Relaxed structures: MgTi on amorphous Al2O3

The learned potential PET-MAD made the oxide and the electrode by melting and quenching. DFT then relaxed the atoms toward forces of 0.1 eV/Å.

A periodic stack of oxide and electrode (Al58Mg30O87Ti29), relaxed in r2SCAN:
204
Lattice="10.5 0 0 0 10.5 0 0 0 28.1727" pbc="T T T"
Al 2.175 5.788 0.086
O 8.499 2.033 0.335
Al 1.272 2.635 0.344
O 0.519 6.363 0.275
O 8.493 8.015 0.532
Al 7.963 9.787 0.459
O 2.952 2.073 0.627
O 8.762 5.452 0.557
O 6.021 6.322 0.613
Al 4.342 0.975 0.747
O 10.444 3.605 1.053
O 0.569 0.914 1.184
Al 4.761 5.298 1.397
O 2.112 8.862 1.399
Al 7.108 7.379 1.466
O 6.458 8.981 1.52
Al 10.146 5.233 1.716
O 3.107 5.809 1.68
O 8.143 0.153 2.061
Al 8.615 1.869 2.107
O 5.262 0.898 2.259
O 7.328 2.925 2.714
O 5.387 4.545 2.825
Al 0.484 0.593 2.879
Al 6.495 10.12 2.879
O 0.753 5.858 2.963
O 7.101 6.597 3.043
Al 1.818 8.983 3.036
O 9.031 4.954 3.201
Al 7.257 4.682 3.264
Al 2.451 5.982 3.312
O 9.942 1.895 3.431
Al 5.877 2.128 3.431
O 0.062 9.406 3.374
O 2.133 0.231 3.521
O 2.474 7.657 3.974
O 5.809 8.957 4.164
O 6.79 0.813 4.27
O 2.888 4.728 4.44
Al 10.139 5.697 4.374
Al 6.285 7.27 4.431
O 4.739 2.724 4.615
Al 4.771 4.533 4.707
O 4.881 6.352 4.827
O 6.803 4.417 4.965
Al 10.223 2.601 5.104
Al 10.22 8.94 5.069
O 10.122 7.222 5.179
Al 2.211 0.411 5.296
O 0.275 4.313 5.305
O 3.954 0.411 5.672
O 1.043 1.622 5.744
Al 5.091 9.566 5.719
Al 2.406 7.914 5.761
O 1.382 9.345 5.753
O 8.881 9.812 5.846
Al 7.542 0.816 5.883
O 8.656 2.317 5.881
O 7.211 7.264 5.922
Al 2.023 4.582 6.095
Al 4.517 2.084 6.31
O 4.043 8.295 6.309
Al 7.35 3.505 6.37
O 2.463 6.35 6.532
O 4.541 4.616 6.572
Al 4.363 6.441 6.604
O 6.333 2.051 6.708
O 6.54 9.929 6.691
Al 7.835 8.705 6.785
Al 7.128 6.329 7.534
Mg 1.736 2.167 7.678
O 7.665 4.658 7.658
O 5.468 6.699 7.981
O 8.14 7.67 8.167
Mg 3.968 3.965 8.361
Mg 5.853 1.302 9.329
Mg 0.896 4.474 9.3
Mg 1.843 7.389 9.351
Mg 8.287 3.792 9.529
Mg 9.407 7.132 9.541
Mg 4.969 7.831 9.566
Mg 2.744 10.263 9.638
Mg 10.298 1.232 10.107
Mg 2.962 2.439 10.68
Mg 3.246 5.344 11.223
Mg 7.767 9.165 11.171
Ti 0.358 9.131 11.421
Mg 5.619 3.464 11.659
Ti 0.526 6.602 11.833
Ti 3.01 8.319 11.776
Ti 4.962 0.1 11.875
Ti 7.555 1.363 12.035
Mg 8.227 5.603 12.043
Mg 0.363 3.353 12.147
Mg 5.713 7.154 12.526
Ti 2.167 0.401 12.565
Ti 9.922 0.53 13.179
Ti 3.034 3.252 13.725
Ti 9.227 8.175 13.697
Ti 1.328 8.408 13.844
Ti 8.449 3.377 13.878
Ti 6.738 9.69 13.867
Ti 3.17 6.224 14.05
Ti 5.432 1.657 14.188
Ti 4.083 9.19 14.239
Ti 0.23 5.404 14.296
Ti 5.823 4.386 14.416
Ti 7.963 5.964 14.913
Ti 0.448 2.429 15
Ti 2.757 0.765 15.128
Ti 8.12 1.109 15.293
Ti 5.575 7.377 15.344
Ti 1.918 4.638 16.102
Mg 0.152 10.056 16.081
Ti 2.776 7.7 16.192
Ti 4.017 2.711 16.346
Ti 5.539 0.136 16.352
Ti 4.369 5.391 16.52
Mg 10.325 7.02 16.574
Mg 7.909 8.831 16.634
Mg 9.35 3.999 16.741
Ti 6.584 2.858 16.815
Mg 7.072 5.92 17.675
Ti 8.629 1.222 17.776
Mg 1.153 2.129 17.82
Mg 2.897 10.169 17.942
Mg 5.057 8.151 18.109
Mg 2.317 6.409 18.552
Mg 4.28 3.836 19.028
Mg 5.779 1.096 19.138
Mg 10.353 8.933 19.076
Mg 7.745 3.605 19.579
O 1.988 5.689 20.29
Al 6.277 6.09 20.499
O 10.069 7.807 20.894
O 5.834 1.505 21.137
O 4.172 3.953 21.053
O 7.414 4.849 21.272
Al 0.771 6.528 21.288
O 6.965 7.605 21.26
Al 3.22 5.446 21.566
O 4.741 6.482 21.627
Al 8.563 8.203 21.81
O 10.372 5.118 22.002
Al 5.108 2.861 22.065
O 8.059 9.825 22.142
Al 6.661 0.327 22.247
O 2.122 6.884 22.424
Al 5.588 7.905 22.361
Al 8.644 5.165 22.464
O 5.179 9.653 22.685
O 2.436 4.521 23.176
O 8.798 6.899 23.195
O 3.997 1.909 23.252
O 6.805 1.597 23.48
O 8.985 3.815 23.648
O 5.554 3.858 23.601
Al 0.382 4.342 23.551
Al 3.998 0.098 23.72
O 6.083 7.074 23.843
Al 2.275 6.295 24.053
O 2.357 10.41 24.139
Al 2.821 3.031 24.152
Al 5.483 5.446 24.332
Al 8.084 2.411 24.425
O 1.057 2.914 24.425
O 0.577 5.882 24.555
Al 9.796 7.135 24.669
Al 5.412 2.194 24.77
O 3.852 5.837 24.908
O 10.336 8.871 24.866
O 9.308 1.202 25.036
O 2.512 7.835 25.004
Al 1.561 9.29 25.142
O 4.967 0.438 25.196
O 7.522 9.181 25.275
Al 6.909 7.552 25.418
O 3.849 2.955 25.604
Al 9.011 9.979 25.57
Al 10.496 2.386 25.74
O 6.884 2.475 25.745
O 6.364 5.793 25.865
Al 3.885 7.256 25.955
O 8.791 6.945 26.113
O 5.326 8.226 26.196
O 9.573 3.658 26.399
Al 5.503 9.973 26.584
O 1.605 9.54 26.944
O 0.896 1.662 27.018
Al 3.713 3.151 27.416
O 9.393 10.028 27.353
O 6.847 0.166 27.514
Al 6.912 2.058 27.51
Al 6.192 5.148 27.451
O 3.104 7.155 27.522
O 2.106 4.107 27.67
Al 0.47 0.127 27.791
O 5.154 2.042 27.787
Al 9.408 6.809 27.782
O 7.137 3.824 27.857
O 4.569 4.616 27.936
O 4.189 9.982 27.92
Al 8.924 3.747 28.003
Al 2.826 8.855 28.061

A periodic stack of oxide and electrode (Al58Mg30O87Ti29), relaxed in r2SCAN:
204
Lattice="10.5 0 0 0 10.5 0 0 0 27.3378" pbc="T T T"
O 9.376 0.671 0.061
O 2.155 1.784 0.415
O 6.72 2.335 0.399
O 6.508 7.448 0.638
O 1.812 9.823 0.6
Al 7.757 0.949 0.812
Al 1.85 7.914 0.837
Al 10.402 9.865 0.857
O 0.005 3.115 1.133
Al 6.571 4.046 1.211
O 3.733 8.092 1.223
O 4.742 3.509 1.289
Al 1.153 4.608 1.389
O 1.968 6.29 1.607
O 0.182 8.204 1.654
Al 1.996 0.78 1.818
O 10.093 5.286 2.079
O 0.383 0.361 2.427
Al 9.402 3.669 2.374
O 6.203 5.486 2.38
Al 6.804 7.136 2.417
O 8.114 0.565 2.458
O 7.671 3.632 2.539
Al 3.761 3.157 2.717
Al 10.134 6.912 2.736
O 2.311 4.174 2.798
O 3.26 1.414 2.962
Al 4.08 8.302 2.963
O 8.421 7.215 3.2
O 5.831 8.426 3.244
Al 2.379 5.892 3.255
Al 9.499 0.882 3.445
O 9.742 2.644 3.785
O 3.816 6.713 3.8
Al 6.612 4.387 3.89
O 4.896 3.637 4.042
O 0.937 6.612 3.977
O 3.256 9.461 4.061
Al 3.575 0.755 4.666
O 5.536 0.426 4.893
O 9.022 5.152 4.902
O 6.517 5.975 4.903
Al 6.067 9.198 4.898
Al 8.21 6.735 5.025
O 9.373 0.174 5.087
O 7.266 3.117 5.12
Al 9.039 3.473 5.23
O 2.662 2.611 5.269
Al 4.866 6.483 5.293
O 7.568 8.531 5.501
Al 4.101 3.577 5.668
Al 0.753 6.547 5.74
Al 6.39 1.738 5.841
O 9.748 7.479 5.816
O 4.836 8.199 5.807
Al 3.156 8.884 5.856
Al 9.175 9.122 6.012
O 4.076 5.233 6.208
O 3.171 0.108 6.346
O 2.125 7.565 6.326
O 10.128 2.587 6.397
O 1.255 4.965 6.386
Al 1.365 3.177 6.466
O 4.917 2.346 6.654
Al 9.313 1.032 6.772
O 7.571 1.242 7.04
O 9.806 9.971 7.445
Mg 2.728 5.963 7.608
Al 3.625 1.343 7.771
O 2.226 2.52 7.865
Mg 6.804 1.845 8.868
Mg 0.201 9.263 9.125
Mg 7.593 5.067 9.2
Mg 0.051 5.934 9.472
Mg 4.695 4.519 9.553
Mg 1.956 3.343 9.743
Mg 8.159 7.969 10.172
Mg 9.458 3.05 10.303
Mg 5.358 9.109 10.428
Ti 2.859 6.731 10.724
Mg 4.478 1.551 10.878
Ti 5.982 6.214 11.412
Mg 7.673 0.662 11.529
Ti 6.702 3.526 11.616
Ti 0.206 7.733 11.709
Mg 2.674 9.553 11.833
Mg 10.453 0.281 11.949
Ti 0.84 4.98 12.143
Ti 8.686 5.412 12.076
Mg 3.768 4.718 12.362
Ti 4.723 7.776 13.002
Mg 2.135 1.997 13.063
Ti 9.501 2.862 13.076
Mg 7.725 8.099 13.121
Ti 5.549 0.088 13.33
Ti 2.168 7.085 13.387
Ti 4.872 2.774 13.945
Ti 6.73 5.223 13.901
Ti 7.253 2.406 14.144
Ti 10.116 6.574 14.177
Ti 0.514 9.321 14.457
Ti 8.291 0.042 14.593
Ti 3.378 10.049 14.804
Mg 1.597 4.472 14.982
Mg 4.309 5.861 15.246
Ti 0.172 1.629 15.3
Ti 9.129 4.284 15.368
Ti 5.798 8.71 15.49
Ti 5.784 0.775 15.92
Ti 7.919 6.741 16.123
Ti 2.374 7.917 16.085
Mg 3.23 2.228 16.439
Mg 6.001 3.879 16.408
Ti 9.367 9.074 16.732
Ti 1.571 10.39 16.833
Mg 8.264 1.845 16.98
Ti 10.452 6.374 16.963
Ti 4.083 9.568 17.482
Mg 0.478 3.291 17.658
Mg 2.658 5.563 17.935
Mg 5.526 6.837 17.857
Ti 6.821 9.621 18.116
Mg 7.91 4.718 18.521
Mg 10.008 0.415 18.73
Mg 5.8 1.832 18.723
Ti 8.631 7.515 18.813
Mg 1.252 8.376 18.912
O 6.729 0.292 19.826
Al 2.91 0.397 19.994
Mg 10.452 5.396 20.003
O 4.48 1.671 20.188
O 7.394 8.368 20.151
O 1.446 9.804 20.426
Al 8.62 2.495 20.602
O 10.145 3.432 20.559
O 9.417 0.764 20.709
Al 8.022 9.903 20.848
Al 7.174 6.751 21.032
O 2.171 1.864 21.09
O 4.212 9.886 21.125
Al 5.585 0.563 21.235
O 5.188 7.017 21.352
O 3.834 4.328 21.459
Al 0.189 10.222 21.511
Al 3.803 2.551 21.633
Al 0.95 3.01 21.631
O 6.784 5.04 21.827
O 9.407 9.054 21.834
Al 5.087 5.378 21.971
Al 4.301 8.399 22.015
O 1.332 4.608 22.311
O 7.066 10.466 22.257
O 8.019 2.56 22.441
O 5.235 1.805 22.527
O 7.593 7.298 22.771
Al 7.796 4.233 23.004
O 2.865 8.371 23.113
O 0.265 2.585 23.217
Al 2.916 4.564 23.196
O 0.738 10.399 23.195
Al 9.004 8.209 23.292
O 3.233 2.844 23.432
Al 7.462 1.169 23.501
O 5.232 8.725 23.519
O 9.253 4.944 23.734
O 4.515 5.372 23.678
Al 1.403 8.92 23.888
Al 0.363 4.243 23.964
O 0.033 7.825 24.145
Al 6.611 7.888 24.142
Al 0.124 1.22 24.243
Al 4.615 1.99 24.234
O 8.934 0.758 24.55
O 7.041 4.231 24.62
O 1.881 5.067 24.624
Al 3.825 9.191 24.561
O 8.019 8.826 24.711
O 3.841 0.48 24.832
O 6.241 1.137 24.802
Al 5.413 4.987 25.204
O 6.363 6.651 25.384
O 2.206 9.319 25.391
Al 8.619 4.573 25.539
O 1.127 1.374 25.65
O 4.759 3.293 25.669
O 10.113 3.597 25.678
Al 10.375 7.468 25.905
O 4.873 8.858 26.026
Al 8.637 10.11 25.962
Al 5.587 0.03 26.089
O 9.067 6.314 26.128
Al 2.424 5.582 26.214
Al 2.546 0.445 26.385
O 4.15 6.019 26.441
O 1.445 7.055 26.597
O 9.876 8.968 26.625
Al 7.447 6.551 26.783
Al 0.776 2.72 26.88
O 7.115 10.245 26.941
O 1.798 4.266 27.142
O 7.342 4.833 27.131
O 4.412 0.802 27.178
Al 4.973 2.452 27.234
Al 4.823 7.535 27.199

A periodic stack of oxide and electrode (Al58Mg30O87Ti29), relaxed in r2SCAN:
204
Lattice="10.5 0 0 0 10.5 0 0 0 27.918" pbc="T T T"
O 8.14 8.345 0.06
O 6.074 0.078 0.234
O 0.56 1.074 0.397
O 5.528 7.458 0.515
O 8.185 2.114 0.568
Al 6.341 5.922 0.7
Al 6.51 8.891 0.714
Al 9.266 7.182 0.828
Al 2.222 1.278 1.107
Al 3.35 6.176 1.186
O 4.827 5.028 1.301
Al 9.741 1.829 1.357
Al 1.763 8.777 1.442
Al 7.024 0.989 1.62
O 7.814 6.401 1.747
O 0.291 7.746 1.7
O 2.912 2.702 1.868
O 5.845 2.202 2.104
Al 4.605 3.383 2.203
O 2.075 5.306 2.193
O 3.06 7.749 2.202
O 6.808 9.597 2.335
O 1.978 10.381 2.261
O 0.079 2.985 2.401
O 8.779 0.787 2.46
Al 0.908 6.446 2.885
Al 2.079 3.59 3.184
O 9.901 5.637 3.151
Al 8.227 6.055 3.408
O 3.888 4.048 3.717
Al 9.839 3.822 3.821
Al 1.788 0.219 4.012
Al 3.357 7.93 4.034
Al 6.786 9.02 3.976
Al 9.082 0.69 4.153
O 2.299 1.851 4.348
O 8.071 4.497 4.27
O 1.445 7.405 4.271
O 7.844 7.508 4.368
O 5.236 8.252 4.356
O 0.997 4.217 4.5
O 2.934 9.567 4.734
O 0.119 10.339 4.668
O 9.504 2.272 4.802
O 7.518 0.039 4.859
Al 4.151 4.861 5.243
O 3.66 6.582 5.254
O 5.135 1.939 5.414
Al 3.45 2.072 5.711
O 5.773 5.343 5.787
Al 7.312 4.425 5.905
Al 0.9 7.403 5.95
Al 6.565 1.226 6.018
Al 5.197 7.328 5.95
Al 8.207 7.319 6.147
O 3.064 3.798 6.234
Al 1.342 4.308 6.225
O 9.734 8.159 6.227
Al 10.431 9.81 6.411
O 7.609 2.711 6.488
Al 3.063 9.661 6.542
Al 9.4 2.29 6.601
O 8.299 5.662 6.79
O 0.954 5.921 6.797
O 6.716 7.949 6.784
O 1.462 8.907 6.82
O 2.956 0.863 6.939
O 4.387 8.633 7.012
O 0.034 3.507 7.084
O 9.768 0.678 7.254
O 6.352 0.28 7.474
Al 5.888 9.13 8.005
Mg 9.946 5.232 8.073
Mg 2.808 1.299 8.921
Mg 7.195 5.974 9
Mg 6.465 1.367 9.162
Mg 0.677 8.15 9.353
Mg 9.979 0.599 9.475
Mg 4.725 3.974 9.731
Mg 4.475 7.169 10.121
Mg 8.385 3.497 10.39
Mg 1.363 4.131 10.398
Mg 7.14 8.438 10.786
Mg 4.704 10.124 10.924
Ti 9.446 6.075 11.199
Ti 1.75 10.138 11.345
Mg 7.911 0.86 11.74
Ti 3.02 2.004 11.716
Mg 1.938 7.207 11.782
Ti 9.822 8.916 11.756
Ti 6.624 5.791 11.879
Mg 3.785 4.898 12.326
Ti 0.167 2.029 12.374
Ti 5.786 2.802 12.364
Ti 0.574 4.923 13.001
Ti 4.745 7.867 13.019
Ti 8.403 4.08 13.205
Ti 4.644 0.429 13.614
Ti 8.348 6.982 13.65
Ti 6.967 9.458 13.68
Ti 1.739 0.413 13.958
Ti 9.562 10.378 14.029
Ti 2.054 3.182 14.095
Ti 0.467 8.051 14.134
Ti 5.981 4.88 14.351
Ti 7.17 1.818 14.508
Mg 2.83 6.077 14.707
Ti 4.501 2.741 14.904
Ti 10.355 2.185 15.247
Ti 6.06 7.555 15.35
Mg 10.001 5.365 15.528
Mg 3.266 8.918 15.524
Ti 8.811 8.233 15.97
Ti 0.578 9.987 16.233
Ti 2.667 1.387 16.334
Mg 5.506 0.183 16.407
Ti 7.39 5.71 16.588
Ti 6.294 3.129 16.847
Ti 4.724 5.268 16.814
Mg 8.381 0.556 16.945
Mg 1.73 4.136 16.938
Mg 1.299 7.227 17.047
Mg 8.87 3.384 17.81
Mg 6.829 8.149 18.212
Mg 0.622 1.677 18.325
Mg 4.007 2.77 18.531
Mg 9.948 9.016 18.636
Mg 2.559 9.98 18.674
Mg 9.317 6.065 18.804
Ti 6.113 4.796 19.194
Mg 3.285 5.848 19.22
Al 8.05 9.844 20.534
Al 8.028 2.106 20.613
O 10.092 8.877 20.625
O 2.149 9.713 20.716
O 9.266 0.68 20.823
O 9.211 6.09 20.816
O 6.492 6.013 20.898
O 6.841 0.609 20.995
O 2.817 6.536 21.037
O 4.293 1.41 21.077
O 6.779 3.467 21.067
O 4.834 8.773 21.194
O 1.036 1.748 21.339
Al 5.013 3.171 21.315
Al 0.413 10.402 21.268
Al 3.024 8.316 21.364
O 9.087 3.378 21.499
Al 7.952 4.891 21.455
Al 5.303 0.031 21.589
O 3.109 3.622 21.627
Al 6.199 7.599 21.603
Al 9.359 7.649 21.603
Al 2.729 1.877 21.73
O 7.759 8.466 21.792
Al 0.118 3.046 22.201
Al 2.495 5.181 22.169
O 0.773 4.748 22.538
O 0.54 10.062 23.046
O 10.354 7.425 23.105
O 2.735 8.121 23.11
O 5.117 2.902 23.181
O 8.233 5.553 23.172
O 5.739 7.319 23.349
O 5.179 10.48 23.344
O 2.748 1.287 23.402
Al 10.041 5.725 23.462
O 3.514 5.475 23.648
O 0.149 2.424 23.861
Al 1.12 8.511 23.946
Al 4.016 7.165 23.957
Al 4.381 1.503 24.144
Al 1.21 0.806 24.163
Al 4.646 4.186 24.34
Al 6.984 6.31 24.283
O 5.893 5.177 24.946
Al 5.357 9.553 24.898
O 10.282 5.153 25.107
O 3.714 2.972 25.231
O 1.699 9.75 25.225
O 1.461 7.231 25.355
O 4.138 8.217 25.399
Al 0.035 3.277 25.461
O 8.17 6.856 25.528
O 6.894 9.205 25.493
O 4.656 0.496 25.633
O 1.099 1.583 25.877
O 8.944 3.502 26.249
Al 8.334 8.626 26.184
O 9.763 9.603 26.248
Al 2.576 8.233 26.345
Al 2.518 2.622 26.422
Al 8.817 5.376 26.383
O 1.436 4.03 26.518
Al 1.12 5.862 26.521
Al 0.715 10.405 26.742
O 5.967 2.606 26.884
Al 5.08 1.19 27.179
Al 7.504 3.186 27.267
O 7.387 4.983 27.522
O 10.034 6.147 27.491
O 2.548 6.614 27.532
O 3.294 1.517 27.611
O 1.917 9.282 27.681

A periodic stack of oxide and electrode (Al58Mg30O87Ti29), relaxed in r2SCAN:
204
Lattice="10.5 0 0 0 10.5 0 0 0 27.7055" pbc="T T T"
O 8.07 2.847 0.077
O 9.088 5.396 0.131
O 8.383 0.139 0.331
Al 5.054 4.882 0.44
Al 7.882 6.687 0.649
O 5.423 3.08 0.708
O 6.082 6.257 0.712
O 3.332 5.145 0.947
O 3.982 8.167 1.025
O 4.722 0.401 1.059
Al 2.386 7.196 1.224
Al 3.101 9.832 1.293
Al 0.916 1.805 1.386
O 0.886 6 1.388
Al 7.052 2.928 1.539
O 7.253 8.331 1.504
O 1.816 3.252 1.712
Al 5.564 7.752 1.886
Al 8.686 0.434 2.02
O 2.284 0.814 2.014
O 1.728 8.77 1.971
O 8.663 6.495 2.264
O 7.117 1.274 2.368
O 10.001 1.599 2.441
Al 2.295 4.831 2.502
O 9.497 9.484 2.544
Al 5.545 0.462 2.632
O 7.055 4.24 2.6
Al 10.258 5.979 2.813
O 2.869 6.54 2.918
Al 8.415 8.145 2.899
O 5.409 9.273 3.017
Al 2.911 2.182 3.101
O 3.524 3.85 3.42
Al 0.633 8.954 3.377
O 5.817 6.846 3.477
O 4.466 1.378 3.681
O 0.805 4.874 3.731
O 10.226 7.471 3.823
Al 6.876 5.406 3.883
Al 10.476 1.307 4.15
O 1.575 2.09 4.319
Al 3.332 7.015 4.516
O 7.802 8.331 4.569
Al 6.005 8.611 4.585
O 0.523 10.195 4.584
O 8.892 0.933 4.888
O 8.284 5.741 4.898
Al 4.162 4.17 5.036
O 2.032 8.184 5.016
O 5.871 4.544 5.134
O 3 5.503 5.444
Al 9.176 7.17 5.368
O 4.484 8.094 5.413
O 6.066 10.305 5.359
Al 4.825 1.25 5.494
Al 1.222 4.953 5.462
O 3.748 2.716 5.923
Al 7.469 0.769 5.954
Al 2.118 1.873 6.04
O 3.302 0.352 6.055
O 6.348 2.112 6.089
Al 3.201 9.124 6.134
O 0.268 6.235 6.169
Al 9.883 10.35 6.171
O 9.933 8.562 6.379
Al 6.958 3.782 6.463
Al 1.004 7.78 6.515
O 0.496 1.224 6.639
O 1.295 3.58 6.589
O 8.716 3.403 6.845
O 8.482 0.219 7.28
Al 10.291 2.744 7.497
O 2.298 8.44 7.499
Mg 2.235 4.112 8.448
Mg 5.558 5.657 8.404
Mg 8.358 4.253 8.724
Mg 8.623 0.816 9.201
Mg 3.089 8.189 9.299
Mg 5.619 2.8 9.44
Mg 6.379 8.209 10.097
Ti 0.245 3.104 10.376
Mg 3.017 1.228 10.591
Mg 1.019 6.161 10.789
Ti 3.36 4.178 11.104
Ti 6.01 5.184 11.225
Ti 8.578 5.828 11.157
Mg 9.295 8.763 11.3
Ti 8.101 3.083 11.382
Mg 7.399 0.252 12.045
Mg 3.998 7.189 11.985
Mg 1.568 9.278 11.979
Ti 5.504 2.675 12.361
Ti 10.243 4.171 12.67
Ti 7.016 7.53 12.9
Ti 10.265 1.433 13.007
Ti 2.516 2.772 12.966
Mg 4.696 10.02 13.053
Ti 7.535 4.919 13.435
Ti 9.712 6.81 13.437
Ti 4.728 4.86 13.602
Mg 1.965 5.541 13.691
Ti 1.906 0.478 14.387
Ti 7.786 2.168 14.467
Mg 2.668 8.167 14.511
Ti 10.211 9.287 14.46
Ti 7.323 9.585 14.87
Ti 1.081 3.037 14.983
Mg 4.636 2.185 15.065
Ti 5.426 7.218 15.233
Ti 9.3 4.379 15.412
Ti 8.051 6.935 15.52
Ti 9.985 1.05 15.924
Ti 6.585 4.381 15.892
Ti 4.477 9.939 16.126
Mg 0.632 6.703 16.208
Mg 3.367 4.747 16.36
Ti 1.696 9.617 16.742
Ti 7.11 0.71 16.855
Mg 2.602 1.74 17.128
Ti 3.661 7.694 17.224
Ti 6.345 8.503 17.425
Mg 9.232 9.037 17.363
Ti 8.312 2.905 17.535
Mg 0.614 3.902 17.76
Mg 5.363 2.648 18.067
Mg 8.777 5.884 18.132
Mg 5.713 5.803 18.246
Mg 0.091 0.858 18.736
Mg 1.427 7.7 19.029
Mg 3.98 10.075 18.99
Mg 7.374 0.56 19.595
O 9.459 5.788 20.06
Mg 7.339 7.782 20.103
Al 9.065 4.03 20.284
O 0.208 0.398 20.704
O 3.145 0.151 20.825
O 1.251 8.014 21.145
Al 1.535 9.845 21.122
O 7.967 1.434 21.329
O 10.32 3.113 21.444
Al 10.118 6.772 21.369
O 8.887 8.101 21.505
Al 9.699 1.447 21.635
Al 3.75 1.55 21.699
O 5.189 2.678 21.684
O 7.786 4.149 21.672
O 1.174 5.657 21.735
O 6.512 7.065 21.978
Al 6.927 2.654 22.069
O 2.765 3.021 22.072
Al 1.226 3.927 22.151
Al 2.325 6.9 22.354
O 3.666 5.623 22.549
O 3.777 8.052 22.566
Al 4.311 3.977 22.662
Al 7.575 5.612 22.776
O 9.397 5.885 22.807
Al 7.716 8.226 22.808
O 1.737 10.06 22.941
Al 5.021 6.727 23.021
O 4.236 0.671 23.262
O 9.685 0.831 23.342
O 5.962 4.902 23.277
Al 3.434 9.584 23.339
O 7.176 9.732 23.33
O 6.852 1.941 23.776
O 0.894 4.189 23.878
Al 7.998 0.563 23.99
Al 0.669 0.293 24.138
Al 0.124 5.816 24.06
O 1.4 7.13 24.05
O 7.694 7.063 24.132
O 4.496 3.304 24.346
Al 5.174 1.688 24.396
O 5.167 6.643 24.855
O 1.324 1.696 25.04
O 3.402 8.994 25.018
Al 5.361 4.808 25.105
Al 0.566 3.312 25.353
Al 1.791 8.193 25.524
O 0.879 9.756 25.549
O 9.933 5.561 25.619
Al 6.777 7.113 25.634
O 8.294 0.274 25.702
O 9.388 2.917 25.744
O 6.971 5.072 25.945
O 5.03 0.916 26.009
O 6.031 8.897 26.331
Al 4.449 9.656 26.293
Al 1.713 0.755 26.547
Al 8.525 4.346 26.516
O 4.327 4.542 26.553
O 1.228 4.262 26.743
O 8.083 7.69 26.824
Al 8.973 1.508 26.919
Al 7.676 9.451 26.904
O 1.578 7.2 27.008
O 2.936 2.174 27.196
Al 0.305 5.812 27.241
O 2.9 10.07 27.218
Al 2.79 3.941 27.395
O 0.296 1.309 27.522
Al 4.591 1.712 27.581
